Relaxed structures from a DFT study of Cl on S's site beside Cl on S's site in the same plane in free-standing monolayer 2H-WS2

They can include metastable forms and reference structures, such as a clean host or a free molecule. Learned potentials proposed many of the starting structures, and made any amorphous part.

A slab (Cl2S70W36, charge +2), relaxed in rev-vdW-DF2:
108
Lattice="19.0394 0 0 -9.5197 16.4886 0 0 0 19" pbc="T T F"
S -0.013 1.828 7.943
S 6.341 1.838 7.875
S 9.523 1.836 7.87
S 12.706 1.841 7.882
S 15.889 1.845 7.897
S 3.158 1.853 7.893
S -1.597 4.571 7.943
S 1.588 4.581 7.9
S 4.758 4.584 7.884
S 7.933 4.583 7.872
S 11.107 4.585 7.875
S 14.283 4.595 7.89
S -3.185 7.314 7.887
S 0.01 7.305 7.892
S 3.176 7.324 7.884
S 6.348 7.329 7.873
S 9.519 7.33 7.871
S 12.69 7.329 7.879
S -4.764 10.072 7.874
S -1.587 10.061 7.878
S 1.589 10.069 7.875
S 4.763 10.074 7.871
S 7.934 10.075 7.871
S 11.103 10.075 7.872
S -6.353 12.824 7.874
S -3.178 12.822 7.87
S 0.001 12.821 7.869
S 3.178 12.825 7.871
S 6.351 12.823 7.875
S 9.518 12.822 7.879
S -7.952 15.57 7.887
S -4.774 15.58 7.878
S -1.59 15.575 7.869
S 1.593 15.576 7.87
S 4.774 15.578 7.882
S 7.948 15.568 7.891
W 6.343 0.003 9.448
W 9.521 0.002 9.444
W 7.935 2.751 9.448
W 9.518 5.5 9.449
W 7.934 8.245 9.449
W -3.176 10.989 9.448
W 0.001 10.988 9.448
W 3.177 10.991 9.448
W 6.348 10.989 9.449
W 12.688 10.99 9.45
W -4.765 13.74 9.448
W -1.588 13.74 9.443
W 1.589 13.741 9.444
W 3.159 0.007 9.46
W 12.699 0.003 9.452
W 15.878 0.002 9.471
W 17.431 2.735 9.489
W 1.597 2.763 9.484
W 4.763 2.754 9.463
W 11.107 2.753 9.451
W 14.288 2.757 9.47
W 0.018 5.498 9.483
W 3.183 5.502 9.473
W 6.351 5.5 9.453
W 12.684 5.501 9.462
W 15.836 5.512 9.479
W -1.588 8.228 9.461
W 1.593 8.244 9.463
W 4.766 8.246 9.453
W 11.101 8.246 9.451
W 14.271 8.247 9.46
W 9.519 10.988 9.452
W 4.765 13.738 9.451
W 7.933 13.73 9.463
W 11.104 13.732 9.46
W 9.519 16.456 9.48
S 3.189 1.833 11.045
S 6.356 1.831 11.028
S 9.52 1.831 11.023
S 12.687 1.833 11.031
S 4.778 4.586 11.04
S 7.936 4.581 11.027
S 11.095 4.581 11.031
S 14.253 4.588 11.049
S -3.187 7.348 11.044
S 0.009 7.342 11.045
S 3.187 7.341 11.04
S 6.352 7.332 11.03
S 9.516 7.329 11.028
S 12.68 7.336 11.036
S -4.764 10.084 11.029
S -1.587 10.075 11.025
S 1.59 10.085 11.028
S 4.762 10.079 11.027
S 7.932 10.073 11.028
S 11.104 10.075 11.029
S -6.342 12.818 11.029
S -3.173 12.825 11.021
S 0 12.825 11.019
S 3.173 12.825 11.023
S 6.341 12.814 11.032
S 9.52 12.809 11.036
S 7.927 15.547 11.049
S -7.922 15.552 11.044
S -4.761 15.573 11.026
S -1.586 15.572 11.019
S 1.586 15.572 11.021
S 4.758 15.567 11.031
Cl 0.005 1.82 11.131
S 15.845 1.82 11.058
Cl -1.596 4.592 11.13
S 1.61 4.594 11.056

A slab (Cl2S70W36, charge +1, net moment 1 μB), relaxed in rev-vdW-DF2:
108
Lattice="19.0394 0 0 -9.5197 16.4886 0 0 0 19" pbc="T T F"
S 6.341 1.835 7.842
S 9.522 1.837 7.834
S 12.703 1.844 7.833
S 15.886 1.842 7.829
S 7.929 4.583 7.841
S 11.108 4.588 7.842
S 6.343 7.326 7.844
S 9.518 7.33 7.843
S 12.69 7.333 7.849
S -4.763 10.073 7.847
S -1.588 10.063 7.847
S 1.587 10.069 7.842
S 4.761 10.07 7.841
S 7.934 10.073 7.843
S 11.104 10.075 7.845
S -6.351 12.823 7.847
S -3.177 12.822 7.84
S 0.001 12.821 7.835
S 3.179 12.823 7.834
S 6.355 12.821 7.842
S 9.523 12.819 7.849
S -4.771 15.577 7.847
S -1.589 15.574 7.835
S 1.594 15.576 7.83
S 4.777 15.574 7.833
S -0.001 1.802 7.885
S 3.153 1.847 7.864
S -1.613 4.594 7.883
S 1.573 4.571 7.874
S 4.748 4.58 7.855
S 14.284 4.606 7.854
S -3.185 7.32 7.858
S 0.004 7.302 7.864
S 3.168 7.317 7.855
S -7.946 15.566 7.859
S 7.958 15.563 7.855
W 3.164 0.001 9.432
W 6.346 0.001 9.415
W 9.524 0.002 9.406
W 12.704 0.006 9.405
W 4.763 2.748 9.429
W 7.935 2.749 9.414
W -1.579 2.753 9.371
W 11.11 2.751 9.411
W 14.286 2.764 9.411
W 3.17 5.493 9.443
W 6.345 5.496 9.422
W 9.516 5.498 9.417
W 12.685 5.505 9.429
W -1.59 8.234 9.432
W 1.589 8.246 9.429
W 4.759 8.242 9.422
W 7.931 8.242 9.419
W 11.102 8.245 9.423
W 14.273 8.248 9.432
W -3.174 10.991 9.419
W 0.001 10.99 9.415
W 3.175 10.992 9.414
W 6.347 10.988 9.417
W 9.519 10.987 9.423
W 12.69 10.99 9.422
W -4.761 13.74 9.419
W -1.585 13.74 9.41
W 1.591 13.742 9.406
W 4.765 13.741 9.411
W 7.938 13.729 9.429
W 11.107 13.732 9.433
W 6.364 16.485 9.412
W 1.576 2.74 9.453
W -0.011 5.489 9.452
W 15.845 5.521 9.451
W 9.531 16.457 9.453
S 3.188 1.831 11.009
S 6.357 1.828 10.995
S 9.525 1.83 10.985
S 12.701 1.834 10.983
S 15.888 1.844 10.965
S 1.592 4.583 11.025
S 4.769 4.579 11.007
S 7.934 4.577 10.993
S 11.097 4.577 10.994
S 14.256 4.581 11.007
S 0.007 7.34 11.008
S 3.177 7.336 11.007
S 6.347 7.328 10.998
S 9.515 7.326 10.996
S 12.681 7.334 11.007
S -3.186 7.353 11.02
S -4.762 10.085 11
S -1.585 10.079 10.996
S 1.589 10.087 10.995
S 4.758 10.077 10.993
S 7.929 10.072 10.997
S 11.104 10.075 11
S -6.339 12.818 11
S -3.168 12.827 10.99
S 0.004 12.828 10.984
S 3.175 12.829 10.986
S 6.34 12.817 10.994
S 9.52 12.81 11.007
S -7.917 15.549 11.02
S -4.756 15.572 10.996
S -1.581 15.573 10.984
S 1.595 15.576 10.979
S 4.766 15.577 10.984
S 7.922 15.551 11.008
Cl 0.06 1.786 11.171
Cl -1.597 4.651 11.168

A slab (Cl2S70W36), relaxed in rev-vdW-DF2:
108
Lattice="19.0394 0 0 -9.5197 16.4886 0 0 0 19" pbc="T T F"
S 1.677 4.635 7.702
S 3.17 1.831 7.797
S 6.357 1.828 7.817
S 9.531 1.832 7.844
S 4.795 4.588 7.8
S 7.954 4.581 7.83
S -0.003 7.326 7.798
S 6.366 7.339 7.821
S 9.534 7.331 7.847
S 3.197 7.356 7.8
S -1.595 10.058 7.847
S 1.588 10.088 7.817
S 4.771 10.093 7.829
S 7.943 10.086 7.846
S -3.182 12.819 7.849
S -0.004 12.824 7.839
S 3.178 12.834 7.843
S -4.78 15.574 7.846
S -1.588 15.57 7.839
S 1.594 15.577 7.85
S -0.058 1.843 7.937
S 12.711 1.838 7.879
S 15.893 1.847 7.925
S -1.605 4.523 7.939
S 11.122 4.579 7.859
S 14.302 4.58 7.904
S -3.185 7.281 7.884
S 12.701 7.321 7.871
S -4.761 10.063 7.864
S 11.11 10.078 7.858
S -6.358 12.829 7.863
S 6.352 12.838 7.856
S 9.518 12.834 7.868
S -7.98 15.586 7.882
S 4.773 15.586 7.877
S 7.944 15.591 7.902
W 1.59 2.889 9.282
W 0.123 5.432 9.285
W 3.148 0.013 9.417
W 6.341 0.007 9.406
W 7.931 2.748 9.406
W 11.103 2.747 9.435
W 4.766 2.756 9.374
W 3.203 5.514 9.364
W 6.36 5.503 9.393
W 9.524 5.497 9.421
W -1.588 8.217 9.419
W 1.597 8.246 9.374
W 7.939 8.247 9.413
W 11.108 8.245 9.435
W 4.773 8.253 9.392
W -6.347 10.992 9.435
W -3.17 10.988 9.427
W 0.003 10.984 9.406
W 3.172 10.991 9.405
W 6.349 10.995 9.418
W 9.522 10.993 9.433
W -4.763 13.746 9.426
W -1.591 13.738 9.416
W 1.584 13.739 9.417
W 4.757 13.738 9.433
W 11.1 13.744 9.449
W -0.003 16.487 9.418
W 3.169 16.486 9.443
W 15.863 0 9.483
W 14.279 2.745 9.484
W 12.688 5.494 9.454
W 15.855 5.491 9.503
W 14.28 8.237 9.451
W 7.928 13.736 9.451
W 9.509 16.481 9.501
W 17.415 2.723 9.554
S 3.111 1.901 10.914
S 0.03 7.243 10.917
S 6.328 1.842 10.973
S 9.502 1.829 10.994
S 12.666 1.822 11.028
S 1.612 4.595 10.97
S 4.766 4.585 10.952
S 7.927 4.58 10.982
S 11.087 4.577 11.013
S -3.163 7.35 11.031
S 3.181 7.332 10.953
S 6.345 7.328 10.976
S 9.513 7.328 10.998
S 12.684 7.333 11.023
S -4.755 10.083 11.011
S -1.571 10.059 10.988
S 1.587 10.056 10.973
S 4.757 10.071 10.981
S 7.929 10.071 10.997
S 11.106 10.077 11.01
S -6.339 12.826 11.01
S -3.171 12.826 10.999
S -0.004 12.814 10.986
S 3.162 12.811 10.993
S 6.335 12.809 11.01
S 9.519 12.814 11.021
S -7.91 15.569 11.029
S -4.768 15.595 10.987
S -1.598 15.575 10.986
S 1.571 15.563 11.001
S 4.738 15.552 11.027
S 15.809 1.798 11.09
S 14.242 4.584 11.053
S 7.917 15.536 11.051
Cl -0.131 1.729 11.298
Cl -1.731 4.521 11.291

A slab (Cl2S70W36, charge -1, net moment 1 μB), relaxed in rev-vdW-DF2:
108
Lattice="19.0394 0 0 -9.5197 16.4886 0 0 0 19" pbc="T T F"
S -1.598 4.591 7.549
S 9.514 1.83 7.646
S 12.706 1.828 7.64
S 11.09 4.578 7.626
S 14.246 4.574 7.571
S 9.508 7.331 7.645
S 12.68 7.338 7.617
S -3.181 7.357 7.578
S -4.763 10.091 7.631
S -1.574 10.062 7.646
S 11.1 10.086 7.649
S 6.328 1.836 7.668
S 3.128 1.86 7.704
S 15.954 1.871 7.716
S 4.742 4.576 7.677
S 7.92 4.58 7.654
S 0.022 7.231 7.72
S 3.173 7.325 7.683
S 6.339 7.328 7.668
S 1.586 10.064 7.667
S 4.757 10.079 7.675
S 7.928 10.082 7.667
S -6.354 12.835 7.662
S -3.174 12.829 7.651
S 0.004 12.821 7.661
S 3.18 12.827 7.671
S 6.349 12.831 7.682
S 9.517 12.832 7.68
S -7.954 15.588 7.687
S -4.78 15.587 7.675
S -1.592 15.575 7.656
S 1.594 15.572 7.659
S 4.787 15.589 7.678
S 7.949 15.574 7.704
S -0.077 1.876 7.827
S 1.54 4.587 7.752
W 15.854 5.49 9.073
W 6.344 0.002 9.238
W 9.52 0.002 9.226
W 12.7 0.011 9.233
W 7.934 2.749 9.228
W 11.111 2.752 9.209
W 14.283 2.78 9.201
W 6.343 5.492 9.242
W 9.52 5.495 9.217
W 12.689 5.499 9.183
W -1.6 8.216 9.207
W 7.934 8.244 9.234
W 11.105 8.244 9.21
W 14.277 8.245 9.185
W -6.343 10.989 9.223
W -3.171 10.985 9.215
W -0.002 10.984 9.234
W 3.165 10.995 9.248
W 6.346 10.993 9.249
W 9.522 10.989 9.24
W -4.76 13.739 9.234
W -1.588 13.74 9.229
W 1.587 13.743 9.237
W 3.158 0.01 9.267
W 1.593 2.756 9.323
W 4.754 2.75 9.262
W -1.607 3.005 9.319
W -0.137 5.375 9.32
W 3.193 5.513 9.272
W 1.603 8.248 9.259
W 4.761 8.246 9.25
W -7.928 13.743 9.256
W 7.934 13.735 9.266
W 4.759 13.752 9.252
W 9.524 16.44 9.296
W 6.37 16.483 9.271
S 14.324 4.612 10.746
S -3.175 7.256 10.738
S 6.361 1.83 10.815
S 9.531 1.839 10.794
S 12.706 1.86 10.786
S 15.866 1.886 10.811
S 4.776 4.582 10.839
S 7.945 4.58 10.803
S 11.123 4.585 10.78
S -0.024 7.299 10.808
S 3.181 7.343 10.838
S 6.355 7.328 10.816
S 9.531 7.324 10.795
S 12.702 7.322 10.766
S -1.597 10.046 10.789
S -4.751 10.055 10.785
S 1.574 10.082 10.827
S 4.758 10.081 10.823
S 7.938 10.07 10.815
S 11.117 10.064 10.799
S -6.334 12.808 10.811
S -3.17 12.811 10.799
S -0.006 12.821 10.806
S 3.167 12.83 10.82
S 6.337 12.819 10.829
S 9.528 12.807 10.829
S -4.754 15.567 10.817
S -1.583 15.572 10.805
S 1.587 15.583 10.805
S 4.753 15.589 10.827
S 3.197 1.829 10.862
S 1.616 4.608 10.869
S -7.911 15.546 10.861
S 7.921 15.548 10.857
Cl 0.05 1.768 11.004
Cl -1.325 4.421 11.451

A slab (Cl2S70W36, charge -2), relaxed in rev-vdW-DF2:
108
Lattice="19.0394 0 0 -9.5197 16.4886 0 0 0 19" pbc="T T F"
S -1.591 4.572 7.357
S 1.659 4.574 7.369
S 4.778 4.575 7.448
S 14.25 4.572 7.415
S -3.197 7.322 7.391
S 0.016 7.316 7.382
S 3.19 7.336 7.431
S 12.683 7.334 7.445
S -4.765 10.086 7.441
S -1.588 10.067 7.431
S 1.591 10.086 7.433
S 3.142 1.837 7.468
S 6.341 1.829 7.459
S 9.522 1.829 7.464
S 12.712 1.832 7.477
S 7.937 4.579 7.461
S 11.101 4.576 7.454
S 6.354 7.332 7.457
S 9.518 7.331 7.461
S 4.767 10.09 7.463
S 7.936 10.088 7.476
S 11.104 10.087 7.467
S -6.354 12.837 7.477
S -3.177 12.829 7.457
S 0 12.829 7.455
S 3.181 12.837 7.472
S 6.352 12.843 7.492
S 9.52 12.84 7.496
S -7.957 15.593 7.488
S -4.776 15.581 7.479
S -1.59 15.574 7.464
S 1.593 15.578 7.474
S 4.778 15.598 7.498
S 7.943 15.592 7.53
S 15.96 1.89 7.604
S -0.168 1.932 7.698
W 0.055 5.408 8.883
W 15.863 5.44 8.924
W 6.345 0.003 9.04
W 9.516 -0.001 9.04
W 4.756 2.747 9.032
W 7.93 2.747 9.035
W 11.106 2.75 9.039
W 1.599 2.845 9.017
W 3.183 5.501 9.005
W 6.349 5.497 9.031
W 9.524 5.495 9.034
W 12.691 5.499 9.018
W -4.757 8.244 8.999
W -1.591 8.197 8.968
W 1.582 8.24 8.984
W 4.762 8.247 9.024
W 7.934 8.245 9.039
W 11.108 8.246 9.031
W -6.337 10.991 9.037
W -3.17 10.983 9.017
W -0.001 10.981 9.012
W 3.164 10.99 9.031
W -4.756 13.74 9.044
W -1.589 13.737 9.032
W 1.582 13.739 9.04
W 3.155 0.006 9.062
W 12.691 0.006 9.06
W 14.27 2.778 9.063
W 6.345 10.997 9.05
W 9.525 10.994 9.054
W 7.936 13.744 9.08
W -7.924 13.753 9.069
W 4.753 13.753 9.063
W -9.497 16.452 9.104
W 6.349 16.474 9.104
W -1.709 3.141 9.28
S -3.149 7.244 10.536
S -0.02 7.213 10.505
S 6.34 1.837 10.611
S 9.516 1.834 10.611
S 12.683 1.849 10.628
S 3.152 1.871 10.608
S 1.559 4.623 10.603
S 4.752 4.586 10.599
S 7.934 4.581 10.607
S 11.116 4.586 10.608
S 14.315 4.614 10.604
S 3.156 7.333 10.577
S 6.34 7.329 10.606
S 9.525 7.328 10.609
S 12.71 7.332 10.589
S -1.583 10.021 10.565
S 1.566 10.047 10.588
S -4.74 10.056 10.598
S 4.748 10.071 10.608
S 7.932 10.072 10.62
S 11.119 10.07 10.615
S -6.331 12.814 10.622
S -3.165 12.807 10.607
S -0.008 12.804 10.602
S 3.159 12.814 10.617
S 6.336 12.818 10.637
S 9.53 12.815 10.641
S -4.757 15.577 10.619
S -1.59 15.567 10.611
S 1.575 15.569 10.621
S 15.818 1.846 10.685
S -7.904 15.561 10.673
S 4.737 15.573 10.656
S 7.933 15.561 10.666
Cl -0.023 1.81 10.777
Cl -1.577 4.235 11.643
